Relaxed crystal structures

GdCu8Cd3GaGe3Te4Se12 (Pm), relaxed in r2SCAN+rVV10:
{"group": "Pm", "cell": {"a": 8.231, "b": 8.338, "c": 11.24, "beta": 87.68}, "sites": [["Cu", "2c", 0, 0.237, 0], ["Cu", "2c", 0.5029, 0.2636, -0.0002], ["Cu", "2c", 0.5202, 0.2436, 0.5044], ["Cu", "2c", 0.0246, 0.2514, 0.4945], ["Gd", "1a", 0.3861, 0, 0.182], ["Cd", "1b", 0.7761, 0.5, 0.2467], ["Cd", "1a", 0.7825, 0, 0.7332], ["Cd", "1b", 0.2783, 0.5, 0.7398], ["Ge", "1a", 0.7901, 0, 0.2516], ["Ga", "1b", 0.2488, 0.5, 0.2473], ["Ge", "1a", 0.2514, 0, 0.7442], ["Ge", "1b", 0.7636, 0.5, 0.7401], ["Te", "1a", 1.0581, 0, 0.3663], ["Te", "1b", 0.4915, 0.5, 0.3856], ["Te", "1a", 0.4989, 0, 0.8835], ["Te", "1b", 0.9963, 0.5, 0.8865], ["Se", "1a", 0.5605, 0, 0.3941], ["Se", "1b", 0.0223, 0.5, 0.3851], ["Se", "1a", 0.0209, 0, 0.8819], ["Se", "1b", 0.531, 0.5, 0.8797], ["Se", "2c", 0.2447, 0.2795, 0.108], ["Se", "2c", 0.7492, 0.2264, 0.1178], ["Se", "2c", 0.7682, 0.269, 0.6092], ["Se", "2c", 0.2644, 0.2294, 0.6128]]}

GdCu8Cd3GaGe3Te4Se12 (Cm), relaxed in r2SCAN+rVV10:
{"group": "Im", "cell": {"a": 16.468, "b": 8.363, "c": 11.203, "beta": 87.64}, "sites": [["Cu", "4b", -0.005, 0.2388, 0], ["Cu", "4b", 0.5009, 0.2523, -0.004], ["Cu", "4b", 0.2492, 0.2631, 0.0064], ["Cu", "4b", 0.7489, 0.2602, 0.008], ["Gd", "2a", 0.1788, 0, 0.1856], ["Cd", "2a", 0.6381, 0, 0.2436], ["Cd", "2a", 0.3839, 0, 0.7433], ["Cd", "2a", 0.8788, 0, 0.7348], ["Ga", "2a", 0.3791, 0, 0.2458], ["Ge", "2a", 0.8802, 0, 0.2474], ["Ge", "2a", 0.1162, 0, 0.7463], ["Ge", "2a", 0.6192, 0, 0.7524], ["Te", "2a", 0.4965, 0, 0.3854], ["Te", "2a", 0.0146, 0, 0.3626], ["Te", "2a", 0.2382, 0, 0.8896], ["Te", "2a", 0.7412, 0, 0.8918], ["Se", "2a", 0.2627, 0, 0.3917], ["Se", "2a", 0.7638, 0, 0.3845], ["Se", "2a", 0.0013, 0, 0.8845], ["Se", "2a", 0.5049, 0, 0.8901], ["Se", "4b", 0.1177, 0.2871, 0.1086], ["Se", "4b", 0.6204, 0.2703, 0.1165], ["Se", "4b", 0.3725, 0.2304, 0.1119], ["Se", "4b", 0.8713, 0.2306, 0.1173]]}

GdCu8Cd3GaGe3Te4Se12 (Cm), relaxed in r2SCANh:
{"group": "Im", "cell": {"a": 16.645, "b": 8.408, "c": 11.185, "beta": 87.82}, "sites": [["Cu", "4b", -0.005, 0.2388, 0], ["Cu", "4b", 0.501, 0.2516, -0.0027], ["Cu", "4b", 0.25, 0.2635, 0.0075], ["Cu", "4b", 0.749, 0.2608, 0.0078], ["Gd", "2a", 0.1731, 0, 0.1897], ["Cd", "2a", 0.6361, 0, 0.2453], ["Cd", "2a", 0.3826, 0, 0.7447], ["Cd", "2a", 0.8783, 0, 0.7352], ["Ga", "2a", 0.3786, 0, 0.2452], ["Ge", "2a", 0.8785, 0, 0.247], ["Ge", "2a", 0.1165, 0, 0.7472], ["Ge", "2a", 0.6193, 0, 0.7529], ["Te", "2a", 0.4953, 0, 0.3851], ["Te", "2a", 0.0106, 0, 0.3628], ["Te", "2a", 0.237, 0, 0.8908], ["Te", "2a", 0.7403, 0, 0.8907], ["Se", "2a", 0.2634, 0, 0.3892], ["Se", "2a", 0.7638, 0, 0.3826], ["Se", "2a", 0.0025, 0, 0.8826], ["Se", "2a", 0.5058, 0, 0.8877], ["Se", "4b", 0.1188, 0.2898, 0.1095], ["Se", "4b", 0.6213, 0.2726, 0.1184], ["Se", "4b", 0.373, 0.2299, 0.1131], ["Se", "4b", 0.8717, 0.2292, 0.1186]]}

GdCu8Cd3GaGe3Te4Se12 (Pm), relaxed in r2SCAN+rVV10:
{"group": "Pm", "cell": {"a": 8.213, "b": 16.686, "c": 6.826, "beta": 124.76}, "sites": [["Cu", "2c", -0.018, 0.1197, 0.0038], ["Cu", "2c", 0.0001, 0.3819, -0.0002], ["Cu", "2c", 0.4838, 0.1282, -0.023], ["Cu", "2c", 0.4991, 0.3683, -0.0061], ["Gd", "1a", 0.566, 0, 0.3335], ["Cd", "1b", 0.4956, 0.5, 0.4736], ["Cd", "2c", 0.9919, 0.2506, 0.4745], ["Ga", "1a", 0.0321, 0, 0.5173], ["Ge", "1b", 0.9776, 0.5, 0.4824], ["Ge", "2c", 0.4801, 0.2535, 0.4784], ["Te", "1a", 0.4087, 0, 0.7313], ["Te", "1b", 0.3615, 0.5, 0.7669], ["Te", "2c", 0.8616, 0.2507, 0.773], ["Se", "1a", 0.9234, 0, 0.7842], ["Se", "1b", 0.8865, 0.5, 0.7588], ["Se", "2c", 0.3846, 0.2503, 0.751], ["Se", "2c", 0.3377, 0.142, 0.2019], ["Se", "2c", 0.3527, 0.3672, 0.2143], ["Se", "2c", 0.8525, 0.113, 0.2439], ["Se", "2c", 0.8529, 0.3854, 0.219]]}

GdCu8Cd3Ge4AsTe4Se11 (Pm), relaxed in r2SCAN+rVV10:
{"group": "Pm", "cell": {"a": 8.242, "b": 16.837, "c": 6.81, "beta": 125.43}, "sites": [["Cu", "2c", -0.016, 0.1179, 0.0038], ["Cu", "2c", 0.0034, 0.3825, 0.0158], ["Cu", "2c", 0.4937, 0.1266, -0.0008], ["Cu", "2c", 0.5019, 0.3679, 0.0091], ["Gd", "1a", 0.5214, 0, 0.3474], ["Cd", "1b", 0.5014, 0.5, 0.4934], ["Cd", "2c", 0.9961, 0.2501, 0.4893], ["Ge", "1a", 0.0054, 0, 0.5297], ["Ge", "1b", 0.9823, 0.5, 0.498], ["Ge", "2c", 0.4847, 0.2566, 0.4953], ["Te", "1a", 0.3923, 0, 0.7399], ["Te", "1b", 0.3677, 0.5, 0.786], ["Te", "2c", 0.8673, 0.2522, 0.7887], ["As", "1a", 0.9004, 0, 0.7899], ["Se", "1b", 0.8931, 0.5, 0.7758], ["Se", "2c", 0.3915, 0.2495, 0.7694], ["Se", "2c", 0.3363, 0.1486, 0.2077], ["Se", "2c", 0.3573, 0.3692, 0.2306], ["Se", "2c", 0.8582, 0.1131, 0.2479], ["Se", "2c", 0.8575, 0.3854, 0.2348]]}

EuCu8Cd3Ge4Te4Se12 (Pm), relaxed in r2SCAN+rVV10:
{"group": "Pm", "cell": {"a": 8.292, "b": 16.897, "c": 6.818, "beta": 125.53}, "sites": [["Cu", "2c", -0.016, 0.1222, 0.0038], ["Cu", "2c", -0.0046, 0.3815, -0.0053], ["Cu", "2c", 0.4893, 0.1295, -0.0164], ["Cu", "2c", 0.4956, 0.369, -0.008], ["Eu", "1a", 0.5262, 0, 0.3534], ["Cd", "1b", 0.497, 0.5, 0.4786], ["Cd", "2c", 0.995, 0.2529, 0.4769], ["Ge", "1a", 0.0111, 0, 0.5087], ["Ge", "1b", 0.9747, 0.5, 0.478], ["Ge", "2c", 0.474, 0.2588, 0.4726], ["Te", "1a", 0.3942, 0, 0.7416], ["Te", "1b", 0.3597, 0.5, 0.7662], ["Te", "2c", 0.8568, 0.2514, 0.7663], ["Se", "1a", 0.9323, 0, 0.7988], ["Se", "1b", 0.8871, 0.5, 0.7576], ["Se", "2c", 0.3875, 0.2509, 0.7529], ["Se", "2c", 0.3315, 0.1525, 0.1899], ["Se", "2c", 0.3491, 0.3714, 0.2107], ["Se", "2c", 0.8533, 0.114, 0.2373], ["Se", "2c", 0.8497, 0.3855, 0.2141]]}

GdCu8Cd3InGe3Te4Se12 (Pm), relaxed in r2SCAN+rVV10:
{"group": "Pm", "cell": {"a": 8.246, "b": 16.702, "c": 6.841, "beta": 124.43}, "sites": [["Cu", "2c", -0.018, 0.122, 0.0038], ["Cu", "2c", 0.001, 0.3824, -0.0029], ["Cu", "2c", 0.4843, 0.1298, -0.0221], ["Cu", "2c", 0.498, 0.3688, -0.0096], ["Gd", "1a", 0.573, 0, 0.3417], ["Cd", "1b", 0.4962, 0.5, 0.4701], ["Cd", "2c", 0.9957, 0.2552, 0.4761], ["In", "1a", 0.0493, 0, 0.5197], ["Ge", "1b", 0.9765, 0.5, 0.4776], ["Ge", "2c", 0.4802, 0.2531, 0.4744], ["Te", "1a", 0.4425, 0, 0.7481], ["Te", "1b", 0.3587, 0.5, 0.7604], ["Te", "2c", 0.8601, 0.2518, 0.7684], ["Se", "1a", 0.9217, 0, 0.7948], ["Se", "1b", 0.8854, 0.5, 0.7539], ["Se", "2c", 0.3845, 0.2509, 0.7474], ["Se", "2c", 0.3372, 0.1406, 0.2006], ["Se", "2c", 0.3516, 0.367, 0.2106], ["Se", "2c", 0.8477, 0.1207, 0.2386], ["Se", "2c", 0.8503, 0.3866, 0.2126]]}

GdCu8Cd3GaGe3Te4Se12 (Pm), relaxed in r2SCAN:
{"group": "Pm", "cell": {"a": 8.263, "b": 16.74, "c": 6.881, "beta": 124.86}, "sites": [["Cu", "2c", -0.018, 0.1195, 0.0038], ["Cu", "2c", -0.0017, 0.3819, 0.0022], ["Cu", "2c", 0.4835, 0.1293, -0.0199], ["Cu", "2c", 0.4977, 0.3687, -0.0025], ["Gd", "1a", 0.5652, 0, 0.3273], ["Cd", "1b", 0.4943, 0.5, 0.4776], ["Cd", "2c", 0.9901, 0.2503, 0.4774], ["Ga", "1a", 0.0297, 0, 0.5196], ["Ge", "1b", 0.9762, 0.5, 0.4844], ["Ge", "2c", 0.4788, 0.2534, 0.4811], ["Te", "1a", 0.4055, 0, 0.7393], ["Te", "1b", 0.3596, 0.5, 0.7686], ["Te", "2c", 0.86, 0.2508, 0.7743], ["Se", "1a", 0.9171, 0, 0.7807], ["Se", "1b", 0.8855, 0.5, 0.7599], ["Se", "2c", 0.3832, 0.2508, 0.752], ["Se", "2c", 0.3383, 0.1419, 0.2052], ["Se", "2c", 0.3518, 0.367, 0.2175], ["Se", "2c", 0.8534, 0.1129, 0.2447], ["Se", "2c", 0.852, 0.3854, 0.2216]]}
